Relaxed point defects in MgCd2S3 (Cmc21)

Each is one defect in a periodic cell, named by the atoms that it adds and removes. Nearby atoms may have rearranged, and its site needn't be the most stable one. Unless it was free, the lattice is the bulk crystal's, which may come from another functional.

Mg in place of one S atom (Cd16Mg9S23, charge -1, atomic moments summing to 0.5 μB), relaxed in r2SCAN:
48
Lattice="0 -7.1238 6.6736 0 -7.1238 -6.6736 12.3362 0 0" pbc="T T T"
S 1.939 -9.52 -4.31
S 6.172 -9.595 -4.223
S 0.08 -5.917 -4.166
S 10.34 -9.399 -4.146
S 4.096 -5.888 -4.123
S 8.192 -5.898 -4.109
Mg 0.058 -8.261 -3.408
Cd 4.033 -8.344 -3.444
Mg 6.151 -4.773 -3.393
Cd 8.184 -8.322 -3.327
Cd 10.325 -4.74 -3.312
Cd 1.963 -4.459 -3.059
S 0.044 -8.113 -0.962
S 4.219 -8.57 -0.909
S 6.15 -4.613 -0.935
Mg 3.717 -4.213 -0.879
S 1.999 -12.011 -0.811
S 6.174 -11.902 -0.824
S 10.366 -11.791 -0.784
S 8.131 -8.34 -0.775
S 10.386 -4.816 -0.762
S 8.146 -1.168 -0.818
S 4.006 -1.571 -0.669
Cd 1.314 -2.881 -0.35
Cd 2.02 -9.575 -0.169
Mg 0.311 -5.774 -0.06
Cd 4.101 -13.226 0.011
Cd 8.285 -13.01 0.012
Mg 6.169 -9.605 0.001
Cd 10.35 -9.351 -0.045
Cd 8.181 -5.909 -0.01
Mg 6.23 -2.363 0.012
Cd 10.248 -2.379 -0.035
Mg 12.316 -13.001 0.065
Cd 3.144 -6.541 0.421
S 6.156 -9.599 2.444
S 1.943 -9.267 2.362
S 12.311 -5.922 2.38
S 10.327 -9.445 2.514
S 8.176 -5.866 2.546
S 4.238 -6.011 2.826
Cd 8.184 -8.306 3.29
Mg 12.286 -8.181 3.252
Cd 2.068 -4.756 3.303
Cd 10.317 -4.702 3.322
Mg 6.185 -4.736 3.4
Cd 4.105 -8.444 3.467
S 12.118 -8.05 5.688

Cd in place of one S atom (Cd17Mg8S23, charge +4), relaxed in r2SCAN:
48
Lattice="0 -7.1238 6.6736 0 -7.1238 -6.6736 12.3362 0 0" pbc="T T T"
S 4.171 -5.993 -4.167
S 8.167 -5.994 -4.169
S 2.029 -9.44 -4.034
S 10.31 -9.442 -4.031
Cd 4.255 -8.382 -3.351
Cd 8.082 -8.383 -3.354
Mg 6.17 -4.854 -3.369
Mg 0.002 -8.801 -3.018
Cd 2.553 -4.628 -2.954
Cd 9.789 -4.633 -2.953
S 6.167 -11.845 -0.86
S 6.167 -4.643 -0.943
S 0.001 -1.286 -0.88
S 4.364 -8.232 -0.823
S 7.975 -8.234 -0.826
S 4.125 -1.27 -0.798
S 8.215 -1.274 -0.801
S 1.918 -11.867 -0.68
S 10.41 -11.871 -0.687
S 0.001 -8.335 -0.661
S 1.977 -4.856 -0.584
S 10.358 -4.856 -0.582
Cd 2.357 -9.333 -0.129
Cd 9.981 -9.338 -0.138
Cd 4.14 -13.114 -0.034
Cd 8.193 -13.117 -0.037
Mg 6.169 -9.602 0.042
Mg 6.168 -2.394 -0.04
Cd 4.233 -5.867 0.1
Cd 8.102 -5.869 0.095
Cd 2.058 -2.387 0.094
Cd 10.282 -2.387 0.097
Mg -0.001 -6.02 0.224
Cd 0 -10.87 0.922
S 10.425 -9.687 2.447
S 6.168 -2.575 2.389
S 1.93 -9.673 2.454
S 6.169 -9.691 2.463
S 4.187 -5.999 2.622
S 8.146 -6.004 2.616
S -0.001 -6.084 2.765
Cd 2.177 -4.727 3.304
Cd 10.153 -4.73 3.306
Mg 0.003 -8.51 3.386
Cd 4.204 -8.395 3.357
Cd 8.13 -8.396 3.357
Mg 6.168 -4.789 3.389
Mg 12.334 -6.091 5.36

Cd in place of one S atom (Cd17Mg8S23, charge -2), relaxed in r2SCAN:
48
Lattice="0 -7.1238 6.6736 0 -7.1238 -6.6736 12.3362 0 0" pbc="T T T"
S 4.298 -5.962 -4.413
S 12.311 -5.966 -4.356
S 6.213 -9.635 -4.249
S 10.375 -9.399 -4.14
S 8.201 -5.905 -4.077
S 1.992 -9.396 -3.921
Cd 2.11 -4.608 -3.657
Cd 4.198 -8.252 -3.401
Cd 8.199 -8.339 -3.33
Mg 0.007 -8.158 -3.315
Mg 6.128 -4.811 -3.301
Cd 10.354 -4.742 -3.333
Cd 2.58 -4.618 -1.097
S 6.271 -11.872 -0.87
S 4.38 -8.522 -0.872
S 0.015 -7.937 -0.892
S 6.106 -4.771 -0.871
S 2.026 -11.894 -0.791
S 10.316 -11.738 -0.78
S 8.176 -8.348 -0.771
S 10.338 -4.776 -0.783
S 8.039 -1.231 -0.766
S 3.9 -1.543 -0.663
Cd 4.169 -13.279 -0.273
Cd 2.073 -9.373 -0.329
Mg 12.302 -12.955 -0.091
Cd 8.288 -13.071 0.049
Cd 10.397 -9.302 -0.011
Cd 8.175 -5.89 -0.049
Mg 6.042 -2.503 -0.031
Cd 10.222 -2.346 -0.049
Mg 6.263 -9.642 0.058
Mg 0.197 -5.588 0.1
Cd 1.173 -2.75 0.247
Cd 3.838 -6.316 0.432
S 1.936 -9.254 2.213
S 6.172 -9.636 2.501
S 10.324 -9.438 2.54
S 0.003 -5.948 2.502
S 8.227 -5.907 2.532
S 4.29 -6.087 2.977
Mg -0.001 -8.257 3.276
Cd 2.124 -4.757 3.301
Cd 10.32 -4.693 3.343
Cd 8.18 -8.317 3.357
Mg 6.255 -4.753 3.377
Cd 4.022 -8.607 3.501
S 12.095 -8.031 5.676

Cd in place of one S atom (Cd17Mg8S23, charge -4), relaxed in r2SCAN:
48
Lattice="0 -7.1238 6.6736 0 -7.1238 -6.6736 12.3362 0 0" pbc="T T T"
Cd 10.947 -6.451 -4.611
S 2.077 -9.565 -4.277
S 6.218 -9.57 -4.205
S 4.018 -5.867 -4.141
S 7.863 -5.878 -4.008
Cd 1.194 -5.522 -3.826
S 10.383 -9.733 -3.742
Mg 0.126 -8.387 -3.357
Cd 4.132 -8.273 -3.44
Cd 8.329 -8.265 -3.307
Mg 5.937 -4.71 -3.311
Cd 10.627 -4.419 -2.963
S 1.931 -4.887 -1.061
S 2.118 -11.859 -0.941
S 6.229 -11.762 -0.89
S 4.21 -8.368 -0.858
S 0.027 -8.173 -0.899
S 6.106 -4.645 -0.867
S 4.233 -1.214 -0.819
S 10.46 -12.014 -0.703
S 8.2 -8.283 -0.727
S 8.143 -1.191 -0.737
S 10.316 -4.352 -0.388
Cd 2.086 -2.52 -0.197
Mg 0.28 -13.179 -0.069
Cd 4.01 -5.929 -0.094
Mg 12.242 -5.835 -0.12
Cd 4.181 -13.035 0.022
Cd 2.036 -9.462 0.007
Mg 6.205 -9.479 -0.015
Cd 10.372 -9.547 -0.017
Cd 8.274 -5.805 -0.044
Mg 6.19 -2.385 0.026
Cd 8.248 -13.036 0.171
Cd 10.488 -1.665 0.447
S 0.056 -6.078 2.325
S 6.11 -9.584 2.421
S 1.984 -9.722 2.503
S 10.236 -9.214 2.53
S 4.226 -5.977 2.478
S 8.057 -5.904 2.535
Mg 0.084 -8.37 3.122
Cd 2.073 -4.833 3.204
Cd 3.989 -8.411 3.281
Mg 6.132 -4.712 3.346
Cd 8.082 -8.284 3.405
Cd 10.296 -5.052 3.416
S 0.213 -8.237 5.527

Cd in place of one S atom (Cd17Mg8S23, charge +1, atomic moments summing to 0.4 μB), loosely relaxed in r2SCAN:
48
Lattice="0 -7.1238 6.6736 0 -7.1238 -6.6736 12.3362 0 0" pbc="T T T"
Cd 0.134 -5.714 -4.911
S 6.133 -9.621 -4.211
S 10.3 -9.394 -4.088
S 1.888 -9.279 -4.12
S 4.269 -5.925 -4.119
S 8.106 -5.93 -4.115
Cd 4.139 -8.326 -3.325
Cd 8.11 -8.314 -3.301
Cd 2.225 -4.731 -3.286
Mg 6.201 -4.697 -3.307
Mg 12.213 -8.274 -3.157
Cd 10.33 -5.081 -3.185
S 6.187 -11.797 -0.874
S 6.177 -4.667 -0.872
S 12.305 -1.157 -0.898
S 2.045 -11.863 -0.843
S 4.177 -8.35 -0.782
S 8.157 -8.365 -0.752
S 4.173 -1.219 -0.771
S 8.132 -1.223 -0.775
S 10.393 -11.924 -0.728
S 12.311 -8.182 -0.749
S 1.966 -4.782 -0.742
S 10.342 -4.794 -0.63
Cd 4.16 -13.054 0.01
Cd 8.204 -13.068 0.024
Cd 2.049 -9.458 0.016
Mg 6.161 -9.531 0.022
Cd 4.148 -5.928 -0.031
Cd 8.174 -5.95 0.042
Mg 6.156 -2.404 0.025
Cd 2.042 -2.332 -0.006
Cd 10.234 -2.347 0.021
Cd 10.266 -9.493 0.083
Mg 12.332 -5.917 0.17
S 6.151 -9.566 2.461
S 4.191 -5.892 2.521
S 10.325 -9.679 2.619
S 2.025 -9.457 2.563
S 8.143 -5.974 2.594
S 0.006 -6.003 2.708
Mg 12.287 -8.47 3.313
Cd 10.137 -4.664 3.331
Cd 2.205 -4.563 3.25
Cd 8.235 -8.413 3.351
Cd 4.151 -8.29 3.357
Mg 6.175 -4.757 3.365
Mg 0.055 -5.947 5.273

Cd in place of one S atom (Cd17Mg8S23, charge +3, atomic moments summing to 0.5 μB), relaxed in r2SCAN:
48
Lattice="0 -7.1238 6.6736 0 -7.1238 -6.6736 12.3362 0 0" pbc="T T T"
S 6.166 -9.656 -4.25
S 2.023 -9.43 -4.08
S 10.311 -9.43 -4.074
S 4.168 -5.965 -4.14
S 8.166 -5.966 -4.142
Cd 4.224 -8.359 -3.316
Cd 8.107 -8.359 -3.315
Mg 6.168 -4.801 -3.34
Mg 0 -8.687 -3.112
Cd 2.349 -4.687 -3.077
Cd 9.974 -4.684 -3.065
S 6.17 -11.835 -0.864
S 6.17 -4.669 -0.909
S 0 -1.276 -0.91
S 4.259 -8.321 -0.786
S 8.078 -8.32 -0.785
S 0 -8.198 -0.778
S 4.16 -1.247 -0.792
S 8.179 -1.249 -0.793
S 1.925 -11.886 -0.683
S 10.418 -11.889 -0.676
S 1.987 -4.832 -0.637
S 10.35 -4.831 -0.629
Cd 2.154 -9.378 -0.092
Cd 10.182 -9.379 -0.093
Cd 4.139 -13.09 -0.018
Cd 8.201 -13.091 -0.02
Mg 6.168 -9.583 0.038
Cd 4.205 -5.925 0.047
Cd 2.079 -2.371 0.04
Mg 6.168 -2.409 -0.012
Cd 10.259 -2.369 0.047
Cd 8.132 -5.926 0.053
Mg 0.001 -5.952 0.195
Cd -0.001 -11.559 1.417
S 6.169 -9.654 2.466
S 1.972 -9.576 2.482
S 10.368 -9.581 2.481
S 4.195 -5.975 2.589
S 8.143 -5.975 2.594
S 0.001 -6.037 2.744
Mg 0 -8.469 3.339
Cd 8.161 -8.382 3.349
Cd 2.197 -4.704 3.324
Cd 10.143 -4.706 3.327
Cd 4.179 -8.38 3.35
Mg 6.168 -4.77 3.378
Mg 0.004 -6.072 5.343

Cd in place of one S atom (Cd17Mg8S23, charge -3, atomic moments summing to 0.4 μB), loosely relaxed in r2SCAN:
48
Lattice="0 -7.1238 6.6736 0 -7.1238 -6.6736 12.3362 0 0" pbc="T T T"
Cd 10.993 -6.422 -4.638
S 2.039 -9.517 -4.269
S 6.205 -9.582 -4.211
S 4.003 -5.873 -4.131
S 7.872 -5.877 -4.047
Cd 1.23 -5.423 -3.979
S 10.334 -9.708 -3.687
Cd 4.136 -8.279 -3.449
Mg 0.066 -8.382 -3.302
Cd 8.283 -8.243 -3.3
Mg 5.945 -4.718 -3.317
Cd 10.581 -4.532 -2.848
S 2.145 -11.856 -0.984
S 1.939 -4.871 -1.045
S 6.219 -11.757 -0.892
S 4.202 -8.363 -0.869
S 6.116 -4.649 -0.865
S 0.032 -8.177 -0.843
S 4.221 -1.211 -0.81
S 8.168 -1.2 -0.763
S 10.448 -12.005 -0.7
S 8.188 -8.261 -0.715
S 10.316 -4.336 -0.31
Cd 2.079 -2.512 -0.186
Mg 0.295 -13.191 -0.134
Cd 10.344 -9.541 -0.051
Cd 4.016 -5.927 -0.11
Mg 12.257 -5.822 -0.075
Cd 4.182 -13.032 0.036
Cd 2.056 -9.483 -0.009
Mg 6.194 -9.475 -0.005
Cd 8.271 -5.793 -0.004
Mg 6.203 -2.375 0.015
Cd 8.229 -13.049 0.133
Cd 10.495 -1.639 0.473
S 6.1 -9.581 2.434
S 0.053 -6.077 2.364
S 2.012 -9.704 2.484
S 10.266 -9.337 2.509
S 4.22 -5.972 2.459
S 8.08 -5.94 2.565
Mg 0.076 -8.394 3.107
Cd 2.083 -4.799 3.167
Cd 3.995 -8.391 3.296
Mg 6.142 -4.729 3.339
Cd 8.137 -8.344 3.373
Cd 10.297 -5.027 3.416
S 0.21 -8.266 5.506

One interstitial Mg atom (Cd32Mg17S48, charge +2), relaxed in r2SCAN:
97
Lattice="12.3362 7.1238 0 -12.3362 7.1238 0 0 7.1238 13.3471" pbc="T T T"
Cd -2.03 4.773 0.03
Cd 2.027 4.772 0.028
Cd -8.225 8.319 0.022
Cd -4.169 8.315 0.007
Cd 4.167 8.314 0.007
Cd 8.223 8.32 0.023
Cd -2.04 11.887 0.008
Cd 2.037 11.886 0.007
Mg -0.001 1.177 0.064
Mg -0.001 8.275 0.056
S -6.131 11.789 2.427
S 6.127 11.789 2.427
S -0.001 8.21 2.494
S -2.009 11.887 2.545
S 2.006 11.886 2.545
S -0.001 15.342 2.527
S -1.996 4.796 2.607
S 1.992 4.794 2.604
S -8.196 8.357 2.588
S -4.197 8.369 2.551
S 4.195 8.368 2.55
S 8.195 8.357 2.588
Cd -4.183 5.939 3.232
Cd 4.177 5.937 3.23
Mg -6.19 9.526 3.338
Cd -2.046 9.472 3.341
Cd 2.044 9.471 3.34
Mg 6.188 9.525 3.337
Mg -0.002 13.018 3.297
Cd 4.121 13.05 3.347
Cd -4.125 13.05 3.347
Mg -0.001 5.952 3.39
Cd -10.318 9.501 3.376
Cd 10.317 9.502 3.375
S -0.001 12.911 5.74
S -4.351 5.996 5.809
S 4.348 5.994 5.807
S -6.236 9.602 5.789
S 6.236 9.602 5.789
S 0.001 5.922 5.884
S -2.002 9.387 5.897
S 2.003 9.386 5.896
S -4.121 13.047 5.906
S 4.12 13.046 5.906
S -10.473 9.529 6.021
S 10.475 9.532 6.023
Cd -2.286 4.931 6.502
Cd 2.286 4.926 6.505
Mg 0.001 15.115 6.531
Cd -8.252 8.341 6.693
Mg 0 8.264 6.712
Cd 8.254 8.342 6.694
Cd -4.193 8.389 6.683
Cd 4.194 8.387 6.681
Cd -2.073 11.785 6.713
Cd 2.071 11.784 6.712
Mg -6.099 11.86 6.685
Mg 6.098 11.859 6.685
Mg -0.004 17.725 7.871
S -0.001 15.463 9.036
S -0.001 8.247 9.149
S -6.194 11.75 9.122
S 6.191 11.749 9.122
S -10.455 11.812 9.12
S 10.452 11.814 9.119
S -4.128 8.326 9.228
S 4.127 8.325 9.226
S -4.221 15.418 9.236
S 4.22 15.417 9.236
S -1.991 11.927 9.253
S 1.988 11.926 9.252
Mg -6.131 9.475 10.031
Mg 6.129 9.474 10.03
Cd -8.2 13.034 9.989
Cd -4.165 12.993 10.048
Cd 4.162 12.993 10.047
Cd 8.197 13.035 9.99
Mg -0.002 13.098 10.021
Mg -0.002 6.018 10.078
Cd -2.019 9.508 10.063
Cd 2.018 9.508 10.061
Cd -2.164 16.526 10.122
Cd 2.162 16.524 10.121
S -8.185 13.022 12.524
S 8.182 13.023 12.524
S -0.002 13.153 12.459
S -6.193 16.685 12.46
S 6.191 16.686 12.461
S -0.002 20.274 12.49
S -1.98 9.473 12.607
S 1.977 9.472 12.605
S -4.182 13.011 12.59
S 4.179 13.01 12.589
S -1.996 16.569 12.609
S 1.994 16.569 12.608
Mg -6.194 11.842 13.333
Mg 6.191 11.841 13.333

One interstitial Cd atom (Cd33Mg16S48, charge +2), relaxed in r2SCAN:
97
Lattice="12.3362 7.1238 0 -12.3362 7.1238 0 0 7.1238 13.3471" pbc="T T T"
Cd -2.033 4.761 0.024
Cd 2.033 4.761 0.023
Cd -8.216 8.315 0.018
Cd -4.166 8.31 0.006
Cd 4.166 8.31 0.006
Cd 8.216 8.316 0.019
Cd -2.039 11.881 0.007
Cd 2.039 11.88 0.007
Mg 0 1.168 0.054
Mg 0 8.267 0.051
S -6.134 11.78 2.43
S 6.134 11.78 2.43
S 0 8.207 2.489
S -4.194 8.36 2.549
S 4.194 8.359 2.549
S -2.007 11.881 2.545
S 2.007 11.88 2.545
S -0.001 15.334 2.511
S -1.996 4.786 2.597
S 1.996 4.785 2.596
S -8.185 8.344 2.58
S 8.185 8.345 2.581
Cd -4.178 5.931 3.232
Cd 4.176 5.931 3.233
Cd -10.311 9.487 3.343
Mg -6.185 9.517 3.337
Cd -2.044 9.466 3.336
Cd 2.044 9.465 3.336
Mg 6.185 9.517 3.337
Cd 10.311 9.488 3.343
Cd -4.124 13.04 3.342
Mg 0 13.014 3.294
Cd 4.124 13.04 3.342
Mg 0 5.944 3.367
S 0 12.917 5.737
S -4.346 5.984 5.808
S 4.345 5.983 5.809
S -6.23 9.593 5.787
S 6.23 9.592 5.788
S 0.001 5.933 5.859
S -2.002 9.382 5.893
S 2.003 9.382 5.893
S -4.124 13.032 5.901
S 4.124 13.032 5.9
S -10.44 9.497 5.978
S 10.441 9.5 5.979
Cd -2.284 4.917 6.508
Cd 2.284 4.912 6.509
Mg 0 15.116 6.549
Mg 0 8.266 6.708
Cd -4.188 8.378 6.678
Cd 4.188 8.377 6.678
Mg -6.1 11.849 6.682
Cd -2.068 11.782 6.703
Cd 2.068 11.783 6.703
Mg 6.1 11.849 6.682
Cd -4.101 15.445 6.694
Cd 4.102 15.444 6.693
Cd -0.002 17.755 7.809
S 0 8.235 9.145
S -6.178 11.751 9.118
S 6.177 11.751 9.118
S -0.001 15.398 9.069
S -4.142 8.332 9.222
S 4.142 8.332 9.222
S -10.397 11.847 9.163
S 10.396 11.849 9.163
S -1.993 11.905 9.245
S 1.993 11.905 9.245
S -4.213 15.418 9.235
S 4.213 15.418 9.235
Mg -6.14 9.48 10.028
Mg 6.14 9.48 10.028
Cd -4.15 12.993 10.045
Mg 0 13.047 10.033
Cd 4.149 12.993 10.045
Cd -8.154 13.055 10.009
Cd 8.152 13.055 10.009
Mg 0 6.01 10.082
Cd -2.024 9.49 10.056
Cd 2.024 9.49 10.056
Cd -2.153 16.525 10.122
Cd 2.153 16.524 10.122
S -8.177 13.016 12.536
S 8.176 13.017 12.537
S 0 13.139 12.466
S -6.187 16.683 12.458
S 6.187 16.683 12.458
S 0 20.265 12.492
S -1.983 9.461 12.601
S 1.982 9.461 12.6
S -4.18 13.007 12.586
S 4.18 13.007 12.586
S -1.994 16.564 12.61
S 1.993 16.563 12.61
Mg -6.186 11.835 13.338
Mg 6.186 11.835 13.338

One Mg vacancy (Cd32Mg15S48, charge -2), relaxed in r2SCAN:
95
Lattice="12.3362 7.1238 0 -12.3362 7.1238 0 0 7.1238 13.3471" pbc="T T T"
S -0.001 8.221 2.44
S -6.161 11.786 2.447
S 6.161 11.786 2.447
S -0.001 15.333 2.384
S -1.998 4.772 2.545
S 1.997 4.773 2.545
S -8.16 8.354 2.547
S 8.158 8.355 2.546
S -1.987 11.902 2.54
S 1.985 11.901 2.54
S -4.182 8.342 2.554
S 4.181 8.341 2.554
Cd -4.122 5.905 3.313
Mg -0.001 5.933 3.309
Cd 4.122 5.905 3.313
Cd -10.389 9.427 3.277
Cd 10.387 9.425 3.278
Mg -6.181 9.508 3.333
Cd -2.035 9.493 3.31
Cd 2.034 9.492 3.311
Mg 6.179 9.509 3.333
Cd -4.112 13.058 3.301
Mg -0.001 13.142 3.305
Cd 4.11 13.058 3.302
S 0 6.016 5.763
S -6.167 9.577 5.787
S 6.167 9.577 5.787
S 0 13.128 5.781
S -4.181 5.897 5.88
S 4.181 5.898 5.88
S -10.338 9.464 5.883
S -1.991 9.455 5.871
S 1.991 9.454 5.872
S 10.337 9.465 5.884
S -4.177 13.018 5.877
S 4.175 13.018 5.878
Cd -2.033 4.758 6.665
Cd 2.033 4.758 6.665
Cd -8.214 8.322 6.668
Cd -4.126 8.321 6.676
Mg -0.001 8.287 6.68
Cd 4.126 8.321 6.677
Cd 8.214 8.322 6.668
Mg -6.166 11.854 6.679
Cd -2.03 11.88 6.672
Cd 2.03 11.879 6.673
Mg 6.165 11.854 6.679
Mg 0 15.415 6.654
S 0.001 8.228 9.098
S -6.17 11.787 9.124
S 6.171 11.787 9.124
S 0 15.349 9.113
S -4.168 8.345 9.218
S 4.169 8.345 9.219
S -10.343 11.909 9.214
S -1.99 11.892 9.218
S 1.99 11.892 9.219
S 10.345 11.909 9.214
S -4.177 15.462 9.226
S 4.177 15.462 9.226
Mg -6.159 9.506 10.021
Mg 6.159 9.506 10.021
Cd -8.213 13.05 10.036
Cd -4.119 13.03 10.023
Cd 4.12 13.03 10.022
Mg 0 13.067 10.021
Cd 8.215 13.05 10.035
Cd -2.03 16.613 10.018
Cd 2.031 16.613 10.018
Mg 0.001 5.968 10.07
Cd -2.011 9.463 10.123
Cd 2.011 9.463 10.124
S 0.003 20.336 12.444
S 0 13.132 12.459
S -6.172 16.691 12.461
S 6.174 16.692 12.461
S -1.889 9.396 12.601
S 1.89 9.396 12.602
S -8.157 13.021 12.575
S -4.17 13.017 12.571
S 4.171 13.017 12.57
S 8.158 13.02 12.575
S -1.998 16.583 12.567
S 1.999 16.581 12.567
Mg -6.169 11.848 13.339
Cd -2.022 11.772 13.304
Cd 2.024 11.773 13.304
Mg 6.17 11.847 13.338
Cd -4.135 15.443 13.334
Mg 0 15.404 13.332
Cd 4.137 15.443 13.334
Cd -8.305 15.489 13.309
Cd 8.306 15.488 13.308
Cd -1.947 19.073 13.294
Cd 1.95 19.07 13.295

One Cd vacancy (Cd31Mg16S48, charge -2), relaxed in r2SCAN:
95
Lattice="12.3362 7.1238 0 -12.3362 7.1238 0 0 7.1238 13.3471" pbc="T T T"
Mg -6.182 4.735 0.009
Mg 6.155 4.724 0.01
Cd -2.019 4.757 0.016
Cd -4.153 8.331 0.005
Cd 8.212 8.33 0.017
Cd -2.022 11.897 0.012
Cd 2.037 11.894 0.004
Mg 0.014 1.173 0.073
Cd 2.029 4.733 0.117
Cd -8.233 8.339 0.124
S -0.006 8.22 2.44
S -6.168 11.794 2.448
S 6.15 11.787 2.448
S 0.067 15.361 2.44
S 4.183 8.333 2.547
S 1.992 11.899 2.549
S 1.968 4.678 2.592
S -2 4.785 2.558
S -8.24 8.415 2.6
S -4.183 8.353 2.556
S 8.16 8.361 2.563
S -1.985 11.901 2.562
Cd -4.144 5.916 3.313
Mg 0.062 5.906 3.306
Cd 4.031 5.853 3.29
Cd 10.414 9.432 3.284
Mg -6.242 9.486 3.312
Cd -2.035 9.475 3.323
Cd 2.039 9.475 3.309
Mg 6.16 9.516 3.33
Cd -4.136 13.05 3.313
Mg 0.012 13.156 3.301
Cd 4.118 13.162 3.292
S 0.009 6.021 5.773
S -10.369 9.444 5.78
S -6.169 9.568 5.781
S 6.167 9.579 5.783
S -0.009 13.141 5.774
S -4.174 5.893 5.884
S 4.173 5.901 5.876
S -1.995 9.457 5.891
S 1.987 9.463 5.876
S 10.337 9.456 5.878
S -4.184 13.02 5.884
S 4.186 13.024 5.877
Cd -2.014 4.752 6.637
Cd 4.124 8.308 6.648
Cd -8.302 8.368 6.601
Cd -10.299 11.779 6.597
Cd 2.041 11.906 6.631
Mg 0.054 15.452 6.631
Cd -4.149 8.323 6.656
Mg 0.003 8.28 6.659
Cd 8.212 8.326 6.655
Mg -6.187 11.844 6.653
Cd -2.03 11.894 6.651
Mg 6.159 11.86 6.664
S -0.002 8.225 9.105
S -6.172 11.789 9.113
S 6.167 11.786 9.116
S -0.01 15.343 9.11
S -4.177 8.343 9.225
S 4.176 8.347 9.205
S -10.348 11.917 9.201
S -1.997 11.905 9.218
S 1.988 11.906 9.195
S 10.343 11.906 9.213
S -4.183 15.469 9.225
S 4.185 15.462 9.207
Mg 0.006 5.95 10.007
Mg -6.178 9.51 10.009
Cd -2.03 9.479 10.008
Cd 2.036 9.484 10.015
Mg 6.158 9.512 10.018
Cd -8.22 13.046 10.006
Cd -4.138 13.042 10.01
Cd 4.122 13.049 10.004
Cd 8.202 13.039 10.009
Mg 0.002 13.074 10.009
Cd -2.03 16.601 10.003
Cd 2.039 16.609 9.962
S 0.006 13.13 12.447
S -0.001 20.269 12.446
S 1.989 9.459 12.532
S 1.988 16.586 12.539
S -6.184 16.698 12.453
S 6.168 16.701 12.456
S -1.99 9.459 12.553
S -8.162 13.036 12.552
S -4.176 13.02 12.564
S 4.165 13.012 12.552
S 8.159 13.023 12.564
S -1.998 16.586 12.561
Mg 0.004 15.403 13.342
Cd 4.122 15.434 13.344
